Relaxed structures from a DFT study of the reaction F* + BF2* → BF3 (ligand's removal by a reducing agent's fragment; following BF3 → BF2* + F*; the grafted B is bonded to two W of the surface) on bare W(110)

They can include metastable forms and reference structures, such as a clean host or a free molecule. Learned potentials proposed many of the starting structures, and made any amorphous part.

A slab (BF3W64), relaxed in r2SCAN+rVV10 with the first 32 atoms held:
68
Lattice="10.9511 0 0 -3.6504 10.3248 0 0 0 22.5" pbc="T T F"
W 0.913 1.291 6
W 3.65 1.291 6
W 6.388 1.291 6
W 9.126 1.291 6
W 0 3.872 6
W 2.738 3.872 6
W 5.475 3.872 6
W 8.213 3.872 6
W -0.913 6.453 6
W 1.825 6.453 6
W 4.563 6.453 6
W 7.301 6.453 6
W -1.825 9.034 6
W 0.913 9.034 6
W 3.65 9.034 6
W 6.388 9.034 6
W 0 0 8.235
W 2.738 0 8.235
W 5.476 0 8.235
W 8.213 0 8.235
W -0.913 2.581 8.235
W 1.825 2.581 8.235
W 4.563 2.581 8.235
W 7.301 2.581 8.235
W -1.825 5.162 8.235
W 0.913 5.162 8.235
W 3.65 5.162 8.235
W 6.388 5.162 8.235
W -2.738 7.744 8.235
W 0 7.744 8.235
W 2.738 7.744 8.235
W 5.475 7.744 8.235
W 0.915 1.285 10.478
W 3.638 1.278 10.464
W 6.379 1.294 10.479
W 9.123 1.291 10.481
W 0.008 3.87 10.495
W 2.737 3.87 10.509
W 5.473 3.877 10.47
W 8.211 3.873 10.461
W -0.902 6.45 10.476
W 1.828 6.45 10.487
W 4.564 6.462 10.47
W 7.306 6.456 10.472
W -1.825 9.029 10.478
W 0.911 9.032 10.472
W 3.65 9.038 10.478
W 6.388 9.035 10.482
W 2.74 0.019 12.629
W 5.467 0.012 12.634
W 7.285 2.589 12.64
W 9.98 2.552 12.612
W 9.116 5.145 12.631
W 6.413 5.162 12.615
W -2.732 7.742 12.635
W 0.011 7.724 12.638
W 2.737 7.759 12.627
W 5.479 7.764 12.631
W -3.649 10.321 12.639
W 4.561 10.318 12.646
W 1.836 2.556 12.711
W 4.543 2.603 12.692
W 0.862 5.162 12.697
W 3.689 5.215 12.672
F 1.267 3.822 14.314
B 4.041 3.554 14.677
F 3.631 4.874 14.927
F 4.222 2.902 15.81

A slab (BF3W64), relaxed in r2SCAN+rVV10 with the first 32 atoms held:
68
Lattice="10.9511 0 0 -3.6504 10.3248 0 0 0 22.5" pbc="T T F"
W 0.913 1.291 6
W 3.65 1.291 6
W 6.388 1.291 6
W 9.126 1.291 6
W 0 3.872 6
W 2.738 3.872 6
W 5.475 3.872 6
W 8.213 3.872 6
W -0.913 6.453 6
W 1.825 6.453 6
W 4.563 6.453 6
W 7.301 6.453 6
W -1.825 9.034 6
W 0.913 9.034 6
W 3.65 9.034 6
W 6.388 9.034 6
W 0 0 8.235
W 2.738 0 8.235
W 5.476 0 8.235
W 8.213 0 8.235
W -0.913 2.581 8.235
W 1.825 2.581 8.235
W 4.563 2.581 8.235
W 7.301 2.581 8.235
W -1.825 5.162 8.235
W 0.913 5.162 8.235
W 3.65 5.162 8.235
W 6.388 5.162 8.235
W -2.738 7.744 8.235
W 0 7.744 8.235
W 2.738 7.744 8.235
W 5.475 7.744 8.235
W 0.913 1.286 10.481
W 3.636 1.297 10.493
W 6.385 1.299 10.491
W 9.119 1.301 10.476
W 0.009 3.866 10.481
W 2.745 3.88 10.461
W 5.482 3.864 10.491
W 8.221 3.868 10.481
W -0.909 6.452 10.48
W 1.825 6.453 10.47
W 4.562 6.456 10.467
W 7.301 6.453 10.481
W -1.824 9.03 10.481
W 0.907 9.039 10.482
W 3.653 9.034 10.463
W 6.386 9.035 10.475
W 10.931 0.002 12.621
W 10.017 2.579 12.643
W 0.917 5.146 12.634
W -1.818 5.162 12.637
W 3.65 5.166 12.618
W 6.402 5.21 12.612
W -2.729 7.739 12.637
W -0.007 7.729 12.634
W 2.743 7.73 12.634
W 5.469 7.754 12.633
W 1.836 10.267 12.596
W 4.555 10.315 12.632
W 1.865 2.568 12.697
W 4.561 2.62 12.704
W 7.315 2.554 12.708
W -0.909 10.31 12.699
F 5.926 2.514 14.327
B 2.446 1.638 14.685
F 2.86 0.335 14.99
F 2.243 2.336 15.789

A slab (BF3W64), relaxed in r2SCAN+rVV10 with the first 32 atoms held:
68
Lattice="10.9511 0 0 -3.6504 10.3248 0 0 0 22.5" pbc="T T F"
W 0.913 1.291 6
W 3.65 1.291 6
W 6.388 1.291 6
W 9.126 1.291 6
W 0 3.872 6
W 2.738 3.872 6
W 5.475 3.872 6
W 8.213 3.872 6
W -0.913 6.453 6
W 1.825 6.453 6
W 4.563 6.453 6
W 7.301 6.453 6
W -1.825 9.034 6
W 0.913 9.034 6
W 3.65 9.034 6
W 6.388 9.034 6
W 0 0 8.235
W 2.738 0 8.235
W 5.476 0 8.235
W 8.213 0 8.235
W -0.913 2.581 8.235
W 1.825 2.581 8.235
W 4.563 2.581 8.235
W 7.301 2.581 8.235
W -1.825 5.162 8.235
W 0.913 5.162 8.235
W 3.65 5.162 8.235
W 6.388 5.162 8.235
W -2.738 7.744 8.235
W 0 7.744 8.235
W 2.738 7.744 8.235
W 5.475 7.744 8.235
W 0.905 1.295 10.481
W 3.644 1.299 10.49
W 6.381 1.283 10.461
W 9.117 1.296 10.48
W 0.007 3.861 10.476
W 2.74 3.864 10.492
W 5.49 3.866 10.493
W 8.213 3.877 10.481
W 4.568 6.449 10.481
W -0.91 6.452 10.475
W 1.823 6.453 10.463
W 7.299 6.457 10.481
W -1.826 9.035 10.481
W 0.913 9.031 10.467
W 3.651 9.034 10.47
W 6.385 9.035 10.48
W 8.209 0.017 12.633
W 10.945 0.001 12.638
W -0.891 2.585 12.642
W -1.805 5.161 12.622
W 0.92 5.173 12.632
W 3.638 5.22 12.596
W 0.007 7.733 12.633
W 8.204 7.748 12.637
W 2.732 7.757 12.634
W 5.482 7.758 12.633
W -0.927 10.277 12.612
W 1.825 10.321 12.619
W 4.564 2.541 12.703
W 1.811 2.608 12.708
W 7.261 2.596 12.697
W 6.386 5.176 12.699
F 3.203 2.661 14.326
B 6.672 3.527 14.683
F 6.248 4.824 14.992
F 6.885 2.827 15.784

A slab (BF3W64), relaxed in r2SCAN+rVV10 with the first 32 atoms held:
68
Lattice="10.9511 0 0 -3.6504 10.3248 0 0 0 22.5" pbc="T T F"
W 0.913 1.291 6
W 3.65 1.291 6
W 6.388 1.291 6
W 9.126 1.291 6
W 0 3.872 6
W 2.738 3.872 6
W 5.476 3.872 6
W 8.213 3.872 6
W -0.913 6.453 6
W 1.825 6.453 6
W 4.563 6.453 6
W 7.301 6.453 6
W -1.825 9.034 6
W 0.913 9.034 6
W 3.65 9.034 6
W 6.388 9.034 6
W 0 0 8.235
W 2.738 0 8.235
W 5.476 0 8.235
W 8.213 0 8.235
W -0.913 2.581 8.235
W 1.825 2.581 8.235
W 4.563 2.581 8.235
W 7.301 2.581 8.235
W -1.825 5.162 8.235
W 0.913 5.162 8.235
W 3.65 5.162 8.235
W 6.388 5.162 8.235
W -2.738 7.744 8.235
W 0 7.744 8.235
W 2.738 7.744 8.235
W 5.476 7.744 8.235
W 0.916 1.289 10.487
W 3.652 1.291 10.509
W 6.395 1.306 10.465
W 9.127 1.293 10.473
W 0.007 3.863 10.476
W 2.742 3.864 10.494
W 5.481 3.871 10.478
W 8.219 3.873 10.478
W -0.914 6.448 10.472
W 1.823 6.455 10.461
W 4.562 6.455 10.481
W 7.3 6.452 10.482
W -1.833 9.03 10.47
W 0.907 9.035 10.471
W 3.645 9.042 10.478
W 6.384 9.033 10.478
W 8.199 0.005 12.633
W -0.89 2.577 12.639
W 7.283 2.574 12.629
W -1.822 5.157 12.635
W 0.925 5.178 12.631
W 3.659 5.227 12.612
W 6.393 5.161 12.638
W 0.008 7.721 12.615
W 5.481 7.747 12.646
W 8.195 7.735 12.632
W 2.726 7.754 12.638
W 7.286 10.32 12.627
W 5.446 0.01 12.692
W 1.809 2.627 12.696
W 4.59 2.579 12.711
W -0.948 10.273 12.672
F 3.209 2.703 14.312
B 4.374 0.148 14.677
F 2.995 0.126 14.931
F 5.057 0.144 15.805
